Relaxed point defects in Ba5Au6 (Cmmm)

Each is one defect in a periodic cell, named by the atoms that it adds and removes. Nearby atoms may have rearranged, and its site needn't be the most stable one. Unless it was free, the lattice is the bulk crystal's, which may come from another functional.

One Au vacancy (Au29Ba25), relaxed in r2SCAN:
54
Lattice="-4.7909 0 8.9232 9.5819 0 4.4616 16.7683 16.7364 22.308" pbc="T T T"
Ba 0.001 0.003 4.465
Ba 4.756 0.016 4.493
Au 2.389 1.397 6.698
Au 7.197 1.396 6.701
Au 4.791 3.116 6.694
Ba -4.76 0.017 8.939
Ba -0.029 0.018 8.91
Ba 4.828 0.019 8.896
Ba 2.398 3.778 8.943
Ba 7.193 3.829 8.924
Ba 11.971 3.822 8.93
Au -0.001 3.003 11.149
Au 2.397 1.238 11.155
Au -2.423 1.391 11.161
Au 7.215 1.392 11.155
Au 4.79 3.004 11.155
Au 9.587 3.138 11.157
Ba 9.592 6.679 11.156
Ba 2.392 3.77 13.366
Ba 7.187 3.819 13.385
Au 7.185 7.406 13.386
Au 11.985 7.393 13.389
Au 9.585 9.334 13.389
Au 4.785 3.139 15.609
Ba 4.786 6.676 15.61
Ba 9.589 6.666 15.608
Ba 14.365 6.67 15.621
Ba 11.977 10.09 15.626
Au 7.192 7.413 17.842
Au 11.975 7.394 17.844
Au 9.581 9.329 17.838
Au 14.37 9.379 17.846
Ba 9.587 6.666 20.074
Ba 7.187 10.086 20.071
Ba 11.983 10.079 20.079
Ba 16.755 10.076 20.074
Au 16.813 13.633 20.067
Au 11.977 7.419 22.317
Au 9.576 9.33 22.309
Au 14.369 9.379 22.304
Ba 19.162 12.926 22.306
Ba 14.372 12.955 22.262
Ba 11.975 10.09 24.544
Au 11.979 13.625 24.54
Au 16.773 13.625 24.52
Au 21.516 13.638 24.547
Au 14.381 15.35 24.488
Au 19.194 15.347 24.546
Ba 14.39 12.929 26.735
Ba 19.146 12.927 26.8
Ba 9.578 12.96 26.811
Au 16.764 13.631 29.019
Au 14.339 15.349 28.989
Au 19.159 15.35 29.043

One Ba vacancy (Au30Ba24), relaxed in r2SCAN:
54
Lattice="-4.7909 0 8.9232 9.5819 0 4.4616 16.7683 16.7364 22.308" pbc="T T T"
Ba 4.793 0.012 4.459
Au 4.761 3.187 6.638
Au 2.381 1.422 6.652
Au 7.025 1.368 6.695
Ba 2.397 3.822 8.92
Ba 7.246 3.861 8.87
Au 4.817 3.143 11.138
Au -2.235 1.365 11.152
Au 2.41 1.421 11.194
Au 7.188 1.418 11.155
Au 9.554 3.147 11.157
Au 0.028 3.181 11.194
Ba 9.583 6.641 11.162
Au 7.193 7.407 13.313
Ba 2.473 3.883 13.437
Ba 7.126 3.859 13.435
Au 11.979 7.389 13.387
Au 9.565 9.331 13.404
Au 4.789 2.656 15.612
Ba 14.375 6.642 15.603
Ba 9.568 6.668 15.618
Ba 11.969 10.063 15.594
Au 14.365 9.299 17.748
Ba 7.112 3.883 17.79
Au 11.963 7.422 17.753
Au 9.579 9.367 17.841
Au 7.211 7.424 17.943
Ba 9.601 6.669 20.069
Ba 12.089 9.908 20.065
Ba 16.654 9.903 20.086
Ba 7.199 10.064 20.102
Au 16.754 13.578 20.093
Au 9.602 9.329 22.287
Ba 14.372 12.891 22.308
Ba 19.168 12.877 22.3
Ba 16.774 16.7 22.303
Au 11.972 7.414 22.386
Au 14.377 9.299 22.403
Ba 11.979 10.067 24.544
Au 11.981 13.621 24.547
Au 21.578 13.569 24.531
Au 14.389 15.326 24.545
Au 19.168 15.319 24.523
Au 23.94 15.357 24.535
Au 16.77 13.592 24.552
Ba 9.581 12.902 26.767
Ba 14.35 12.903 26.797
Ba 19.194 12.902 26.753
Ba 16.764 16.704 26.772
Au 16.778 13.62 28.99
Au 14.352 15.353 29.006
Au 19.173 15.358 28.998
Ba 16.78 16.729 31.226
Ba 21.545 16.734 31.24
